Relaxed structures from a DFT study of one Re atom on free-standing graphene with a divacancy whose 4 rim atoms are replaced by O

They can include metastable forms and reference structures, such as a clean host or a free molecule. Learned potentials proposed many of the starting structures, and made any amorphous part.

A slab (C66O4Re, net moment 3 μB), relaxed in r2SCAN+rVV10:
71
Lattice="14.7285 0 0 -7.3642 12.7552 0 0 0 14" pbc="T T F"
O -0.013 1.883 5.976
C 0.808 2.56 6.782
O 1.992 0.408 6.982
C 0.652 3.942 7.219
C 1.837 1.77 7.424
C -0.603 4.575 7.437
C 1.842 4.627 7.538
C -4.292 12.441 7.467
C -0.621 6 7.571
C 0.598 6.729 7.636
C -5.574 10.262 7.648
C -4.376 11.022 7.575
C 4.266 0.359 7.712
C 3.064 2.492 7.734
C -1.815 3.817 7.666
C 3.062 3.902 7.708
C 11.677 4.561 7.739
C -3.073 5.993 7.687
C 1.832 6.035 7.681
C -1.852 6.716 7.651
C 10.426 6.719 7.727
C -4.313 8.146 7.694
C -1.862 8.141 7.69
C 0.592 8.145 7.731
C -3.1 8.864 7.685
C -0.639 8.852 7.73
C 9.179 8.868 7.711
C -3.123 10.289 7.674
O 7.944 10.958 7.73
Re -0.245 1.121 7.791
C 4.274 1.792 7.786
C 4.285 4.611 7.827
C 4.284 6.03 7.835
C 9.197 6.015 7.806
C 3.056 6.741 7.802
C 7.964 6.736 7.827
C 7.951 8.148 7.787
C 3.052 8.157 7.844
C 1.818 8.852 7.825
C 6.73 8.868 7.821
C -0.646 10.271 7.793
C 6.737 10.292 7.817
C -1.885 10.984 7.757
C -1.875 12.396 7.822
C 6.719 0.35 7.909
C 6.73 1.772 7.919
C 12.934 2.398 7.898
C 5.503 2.487 7.877
C 7.956 2.478 7.943
C 10.422 2.458 7.948
C 5.51 3.903 7.89
C 7.968 3.896 7.917
C 10.438 3.876 7.863
C 6.742 4.609 7.906
C 9.204 4.599 7.869
C 6.737 6.026 7.873
C 5.511 6.736 7.863
C 5.507 8.159 7.859
C 4.285 8.868 7.88
C 1.82 10.267 7.896
C 4.29 10.287 7.928
C 0.58 10.976 7.882
C 5.528 10.991 7.914
C 0.582 12.395 7.935
C 11.589 0.343 8.024
C 9.175 0.351 7.982
C 11.661 1.741 7.983
C 9.188 1.762 7.97
C 3.045 10.965 7.959
C 3.043 12.386 8.003
O 5.494 12.421 8.014

A slab (C66O4Re, net moment 3 μB), relaxed in r2SCAN+rVV10:
71
Lattice="14.7285 0 0 -7.3642 12.7552 0 0 0 14" pbc="T T F"
O -0.538 1.789 5.774
O 1.881 0.396 5.902
C 1.867 1.771 5.93
C 0.652 2.461 5.913
C 6.763 0.343 6.007
C 9.235 0.335 6.039
C 4.292 0.357 5.97
C 9.256 1.748 6.036
C 4.317 1.781 5.971
C 6.78 1.761 6.003
C 3.09 2.484 5.965
C 5.545 2.473 5.99
C 8.012 2.463 6.016
C 0.648 3.881 6.004
C 3.09 3.896 5.996
C 5.547 3.891 6.001
C 8.005 3.879 6.014
C 10.467 3.868 6.035
C -0.575 4.608 6.046
C 1.867 4.598 6.02
C 4.321 4.599 6.008
C 6.775 4.592 6.01
C 9.234 4.585 6.017
C 11.673 4.599 6.033
C -3.057 6.017 6.017
C -0.595 6.023 6.041
C 1.857 6.017 6.037
C 4.314 6.012 6.026
C 6.765 6.008 6.019
C 9.224 6.007 6.011
C -1.831 6.736 6.03
C 0.63 6.73 6.036
C 3.083 6.72 6.037
C 5.541 6.715 6.029
C 7.99 6.722 6.018
C 10.441 6.73 6.008
C 0.621 8.144 6.034
C 3.076 8.135 6.043
C 5.531 8.133 6.042
C 7.974 8.131 6.027
C -4.295 8.155 6.009
C -1.841 8.153 6.021
C 1.85 8.843 6.042
C 4.308 8.837 6.05
C 6.75 8.846 6.042
C -3.08 8.874 6.01
C -0.612 8.855 6.026
C 9.196 8.865 6.018
C -5.569 10.262 6.018
C -3.106 10.296 6
C -0.617 10.271 6.018
C 1.853 10.259 6.044
C -4.367 11.024 5.989
C -1.858 10.984 6.003
C 0.617 10.972 6.029
C -4.298 12.447 5.955
C -1.838 12.395 5.995
C 0.63 12.388 6.024
C 11.695 0.285 6.094
C 11.752 1.692 6.098
C 10.502 2.433 6.056
C -1.81 3.892 6.115
C 4.314 10.248 6.068
C 6.753 10.262 6.061
O 7.953 10.938 6.054
C 3.081 10.95 6.06
C 5.537 10.96 6.087
O 5.516 12.337 6.14
C 3.097 12.369 6.059
C 13.01 2.439 6.23
Re -1.598 3.189 8.226

A slab (C66O4Re, net moment 1 μB), relaxed in r2SCAN+rVV10:
71
Lattice="14.7285 0 0 -7.3642 12.7552 0 0 0 14" pbc="T T F"
O 13.262 1.959 5.916
Re -0.307 1.031 7.078
C 12.845 2.4 7.22
C -1.809 3.853 7.506
C 11.631 1.704 7.631
C 0.811 2.49 7.628
C -0.583 4.566 7.603
C 11.695 4.566 7.647
O 5.447 12.355 7.574
C 11.586 0.317 7.705
C 0.683 3.9 7.693
C 10.452 3.872 7.732
C -3.052 6.001 7.71
C -0.6 5.993 7.716
C -1.832 6.717 7.722
C 6.736 10.282 7.745
C 5.511 10.952 7.726
O 7.934 10.972 7.674
C 10.432 2.448 7.773
C 9.235 4.596 7.824
C 9.223 6.019 7.802
C 0.62 6.716 7.814
C 7.994 6.74 7.839
C 10.445 6.727 7.757
C -1.847 8.144 7.778
C 0.607 8.133 7.845
C -4.296 8.155 7.766
C 7.973 8.151 7.796
C -0.624 8.847 7.829
C -3.083 8.872 7.784
C 6.747 8.865 7.812
C 9.194 8.88 7.763
C -5.562 10.276 7.753
C -3.108 10.297 7.831
C 4.286 10.258 7.812
C 3.048 10.949 7.847
C -4.367 11.037 7.822
C 3.041 12.364 7.839
C 9.193 0.339 7.912
C 9.213 1.753 7.902
C 1.991 1.856 7.934
C 8.006 3.895 7.93
C 1.878 4.618 7.88
C 1.861 6.033 7.884
C 6.77 6.032 7.917
C 3.083 6.737 7.931
C 5.546 6.741 7.928
C 3.067 8.146 7.9
C 5.528 8.158 7.872
C 1.832 8.839 7.88
C 4.296 8.851 7.87
C -0.632 10.265 7.88
C 1.828 10.254 7.884
C -1.866 10.985 7.889
C 0.595 10.969 7.909
C -4.278 12.449 7.907
C 0.604 12.385 7.948
C 6.752 0.349 7.989
C 4.302 0.368 7.991
O 1.903 0.459 7.976
C 6.784 1.77 8.021
C 7.997 2.478 7.965
C 3.121 3.935 8.007
C 5.563 3.914 8.046
C 4.34 4.633 8.027
C 6.784 4.615 7.975
C 4.323 6.042 7.969
C -1.84 12.397 7.96
C 4.367 1.793 8.084
C 3.178 2.526 8.064
C 5.573 2.491 8.069

A slab (C66O4Re, net moment 4 μB), relaxed in r2SCAN+rVV10:
71
Lattice="14.7285 0 0 -7.3642 12.7552 0 0 0 14" pbc="T T F"
C 3.077 2.506 6.142
C 0.63 3.92 6.142
C 3.074 3.912 6.117
C 5.534 3.901 6.133
C 1.849 4.62 6.117
C 4.308 4.612 6.116
C 6.762 4.599 6.14
C 1.838 6.038 6.115
C 4.298 6.021 6.108
C 6.752 6.011 6.133
C 0.609 6.744 6.133
C 3.063 6.734 6.107
C 5.523 6.718 6.115
C 3.054 8.144 6.115
C 5.513 8.136 6.117
C 0.6 8.157 6.139
C 4.287 8.843 6.117
C 6.732 8.836 6.141
C 1.828 8.855 6.133
C 4.284 10.249 6.141
C 9.218 0.347 6.175
C 11.667 0.308 6.203
O 1.84 0.426 6.239
C 4.273 0.372 6.184
C 6.747 0.357 6.169
C 11.747 1.721 6.199
O -0.554 1.808 6.239
C 1.851 1.816 6.162
C 4.306 1.794 6.162
C 6.767 1.77 6.163
C 9.24 1.758 6.177
C 0.645 2.513 6.162
C 5.529 2.482 6.152
C 7.999 2.473 6.166
C 10.483 2.45 6.185
C 12.931 2.496 6.203
C -1.817 3.888 6.184
C 7.997 3.886 6.158
C 10.461 3.873 6.177
C -0.602 4.627 6.162
C 9.221 4.59 6.165
C 11.672 4.598 6.175
C -3.066 6.023 6.169
C -0.618 6.031 6.152
C 9.214 6.009 6.163
C -1.852 6.747 6.163
C 7.979 6.725 6.152
C 10.428 6.732 6.169
C 7.963 8.128 6.161
C -4.311 8.157 6.175
C -1.86 8.166 6.165
C -3.1 8.883 6.176
C -0.635 8.87 6.158
C 9.178 8.867 6.183
C 6.716 10.243 6.161
C -5.569 10.259 6.203
C -3.122 10.305 6.184
C -0.638 10.282 6.165
C 1.832 10.274 6.152
C 5.51 10.939 6.161
O 7.915 10.948 6.239
C -4.386 11.035 6.198
C -1.879 10.997 6.176
C 0.595 10.985 6.163
C 3.055 10.962 6.162
O 5.521 12.33 6.239
C -4.306 12.448 6.203
C -1.856 12.409 6.175
C 0.614 12.398 6.169
C 3.088 12.384 6.184
Re -0.001 -0.001 7.893

A slab (C66O4Re, net moment 1 μB), relaxed in r2SCAN+rVV10:
71
Lattice="14.7285 0 0 -7.3642 12.7552 0 0 0 14" pbc="T T F"
O 5.871 12.009 5.674
C 5.639 10.887 6.385
C 4.338 10.291 6.648
C 3.102 11.009 6.741
C 4.301 8.878 6.849
C 6.784 10.195 6.763
C 1.862 10.295 6.833
O 7.974 10.894 6.773
C 6.732 0.363 6.873
C 9.185 0.378 6.87
C 4.302 1.79 6.929
C 6.716 1.783 6.892
C 9.126 1.799 6.927
C 5.503 2.498 6.908
C 7.916 2.504 6.929
C 5.5 3.916 6.948
C 3.065 8.165 6.924
C 5.509 8.15 6.949
C 1.841 8.87 6.903
C -0.617 10.28 6.942
C 0.614 10.993 6.877
C -1.852 12.401 6.908
C 0.602 12.414 6.857
C 3.083 12.441 6.857
C 4.287 0.365 6.952
C 11.582 0.49 7.022
Re 13.586 0.661 7.002
C 11.478 1.879 6.982
C 3.098 2.501 7.013
C 12.735 2.481 6.959
C 10.293 2.563 6.973
C 3.062 3.913 7.043
C 7.937 3.923 6.979
C 10.372 3.955 7.025
C 4.28 4.623 6.985
C 6.718 4.627 6.984
C 9.157 4.651 7.029
C 4.278 6.036 6.993
C 6.725 6.038 7.027
C 3.054 6.743 6.996
C 5.502 6.74 6.998
C 0.612 8.153 6.999
C 6.749 8.825 6.982
C -3.081 8.875 7.044
C -0.617 8.862 6.999
C 9.194 8.863 7.042
C -5.557 10.254 6.957
C -3.101 10.296 7
C -4.361 11.023 7.002
C -1.86 10.989 6.952
C -4.293 12.445 7.045
C -1.865 3.868 7.121
C 1.829 4.595 7.146
C 11.632 4.614 7.096
C -3.083 6.029 7.12
C 1.828 6.022 7.071
C 9.181 6.051 7.078
C -1.847 6.73 7.112
C 0.605 6.73 7.093
C 7.955 6.743 7.069
C 10.418 6.747 7.105
C 7.967 8.138 7.06
C -4.3 8.162 7.081
C -1.845 8.153 7.054
O 1.92 0.406 7.237
C 1.93 1.787 7.239
C -0.619 5.998 7.16
C 0.624 3.857 7.349
C -0.617 4.567 7.25
C 0.758 2.433 7.616
O -0.099 1.674 8.326

A slab (C66O4Re, net moment 3 μB), relaxed in r2SCAN+rVV10:
71
Lattice="14.7285 0 0 -7.3642 12.7552 0 0 0 14" pbc="T T F"
O 5.878 12.591 5.547
Re 6.095 12.661 7.218
C 11.712 0.421 7.973
C 5.621 10.889 7.991
O -0.672 1.782 8.144
C 1.869 10.29 8.144
C 4.342 10.258 8.096
C 3.112 10.993 8.061
C 3.127 12.424 8.06
O 1.838 0.383 8.207
C 4.266 0.354 8.243
C 6.748 0.352 8.241
C 9.236 0.356 8.186
C 1.809 1.758 8.229
C 11.663 1.818 8.224
C 0.598 2.46 8.215
C 0.616 8.164 8.243
C -0.617 8.872 8.246
C 1.848 8.867 8.207
C -0.617 10.284 8.219
C -1.865 10.99 8.238
C 0.624 10.99 8.177
C -4.322 12.433 8.232
C -1.856 12.401 8.238
C 0.629 12.406 8.198
C 4.274 1.776 8.269
C 6.743 1.765 8.291
C 9.212 1.775 8.28
C 3.038 2.477 8.267
C 5.503 2.47 8.308
C 7.974 2.471 8.327
C 10.429 2.507 8.328
C 12.845 2.554 8.282
C -1.844 3.929 8.331
C 0.594 3.884 8.258
C 3.043 3.887 8.294
C -0.613 4.629 8.297
C 1.821 4.596 8.283
C 4.278 4.591 8.34
C -0.615 6.036 8.301
C 1.826 6.021 8.29
C 0.613 6.746 8.275
C 3.057 6.726 8.308
C -1.848 6.752 8.33
C 3.065 8.143 8.259
C -1.848 8.168 8.298
C 4.301 8.847 8.255
C -3.086 8.877 8.312
C -5.564 10.233 8.298
C 6.76 10.155 8.253
C -3.11 10.298 8.271
O 7.945 10.873 8.259
C -4.377 11.015 8.262
C 5.505 3.886 8.356
C 7.97 3.887 8.396
C 10.428 3.912 8.395
C 6.736 4.589 8.406
C 9.194 4.604 8.421
C 11.648 4.626 8.382
C -3.072 6.04 8.381
C 4.279 6.005 8.355
C 6.737 5.998 8.438
C 9.203 6.011 8.439
C 5.507 6.703 8.403
C 10.426 6.737 8.408
C 5.51 8.115 8.371
C 7.98 8.098 8.44
C -4.298 8.151 8.371
C 6.755 8.782 8.411
C 9.192 8.841 8.375
C 7.973 6.702 8.453

A slab (C66O4Re, net moment 3 μB), relaxed in r2SCAN+rVV10:
71
Lattice="14.7285 0 0 -7.3642 12.7552 0 0 0 14" pbc="T T F"
O 12.767 0.01 5.854
C 11.672 0.416 6.481
C 3.103 12.415 6.681
C 9.227 0.363 6.838
C 6.604 10.127 6.838
C 1.819 10.274 6.82
C 0.598 10.987 6.843
C 3.046 10.981 6.779
C 6.753 0.359 6.926
C 9.219 1.776 6.93
C 11.69 1.79 6.86
C 3.038 8.116 6.927
C 4.253 8.808 6.946
C 1.821 8.852 6.896
C 4.21 10.228 6.943
C -0.625 10.281 6.915
C 0.623 12.41 6.869
O 1.843 0.385 6.968
C 4.278 0.365 6.977
C 1.824 1.779 7.005
C 4.288 1.788 6.968
C 6.754 1.774 6.964
C 0.616 2.476 7.048
C 3.055 2.479 6.998
C 5.515 2.481 6.986
C 7.982 2.478 6.991
C 10.449 2.49 6.984
C 12.9 2.508 6.994
C 3.053 3.889 7.018
C 5.516 3.893 7.032
C 1.829 4.595 7.028
C 4.284 4.588 7.031
C 1.819 6.011 7.005
C 4.271 5.996 7.033
C 0.602 6.731 7.011
C 3.045 6.703 6.982
C 0.596 8.149 6.956
C 5.492 8.094 7.017
C 6.745 8.766 7.011
C -0.628 8.864 6.971
C -1.855 10.996 6.964
Re 6.913 11.988 6.988
C -1.847 12.405 6.956
O -0.601 1.794 7.08
C -1.835 3.895 7.082
C 0.607 3.892 7.056
C 7.978 3.895 7.078
C 10.437 3.899 7.093
C -0.608 4.614 7.09
C 6.747 4.597 7.081
C 9.203 4.606 7.135
C 11.655 4.61 7.103
C -3.078 6.035 7.129
C -0.621 6.024 7.068
C 6.743 6.01 7.118
C -1.852 6.743 7.092
C 5.499 6.696 7.069
C -1.857 8.159 7.063
C -3.084 8.879 7.12
C -3.082 10.301 7.069
C 5.463 10.782 7.092
C -4.291 12.433 7.059
C 9.203 6.018 7.196
C 7.975 6.719 7.196
C 10.424 6.751 7.176
C 7.974 8.135 7.214
C -4.311 8.179 7.2
C -4.31 11.026 7.186
C 9.186 8.9 7.334
C -5.497 10.32 7.538
O 8.312 11.058 8.146

A slab (C66O4Re, net moment 3 μB), relaxed in r2SCAN+rVV10:
71
Lattice="14.7285 0 0 -7.3642 12.7552 0 0 0 14" pbc="T T F"
O 5.17 12.628 5.196
C 11.662 0.369 5.909
C 11.716 1.779 6.294
C 3.093 12.385 6.333
C 9.237 0.334 6.421
O -0.607 1.802 6.423
C 9.236 1.757 6.418
C 10.472 2.469 6.427
C 12.914 2.496 6.408
O 1.832 0.317 6.535
C 4.296 0.343 6.539
C 6.764 0.336 6.519
C 6.765 1.747 6.503
C 1.806 1.75 6.528
C 4.295 1.757 6.524
C 3.046 2.442 6.54
C 5.525 2.45 6.526
C 0.598 2.46 6.504
C 8.003 2.451 6.487
C -1.824 3.897 6.532
C 10.455 3.877 6.535
C 3.117 10.987 6.534
C 0.636 12.385 6.509
C 0.62 3.881 6.552
C 3.056 3.858 6.567
C 5.527 3.865 6.571
C 7.996 3.866 6.558
C -0.6 4.608 6.576
C 1.844 4.583 6.585
C 4.293 4.558 6.596
C 6.76 4.563 6.608
C 9.222 4.574 6.589
C 11.67 4.601 6.566
C -3.065 6.025 6.632
C -0.605 6.019 6.62
C 1.847 6.009 6.628
C -1.839 6.732 6.642
C 0.626 6.727 6.638
C 0.629 8.145 6.647
C -0.606 8.855 6.637
C -0.601 10.265 6.599
C 1.879 10.271 6.588
C -1.841 10.975 6.601
C 0.637 10.972 6.554
C -4.258 12.388 6.582
C -1.832 12.384 6.555
C 4.29 5.968 6.659
C 6.759 5.97 6.702
C 9.225 5.985 6.671
C 3.076 6.71 6.664
C 5.515 6.654 6.728
C 8 6.67 6.743
C 10.43 6.735 6.681
C 3.086 8.132 6.692
C -4.319 8.167 6.725
C -1.844 8.152 6.659
C -3.079 8.866 6.686
C 1.863 8.85 6.654
C -3.081 10.282 6.662
C 4.348 10.281 6.746
C -4.334 11.002 6.687
C 5.516 8.058 6.83
C 4.319 8.846 6.773
C 9.173 8.89 6.808
C -5.607 10.339 6.808
C 8.002 8.069 6.85
C 6.759 8.678 6.944
C 5.653 10.855 6.95
C 6.673 10.032 7.072
Re 7.589 11.705 7.205
O -7.09 12.278 8.804
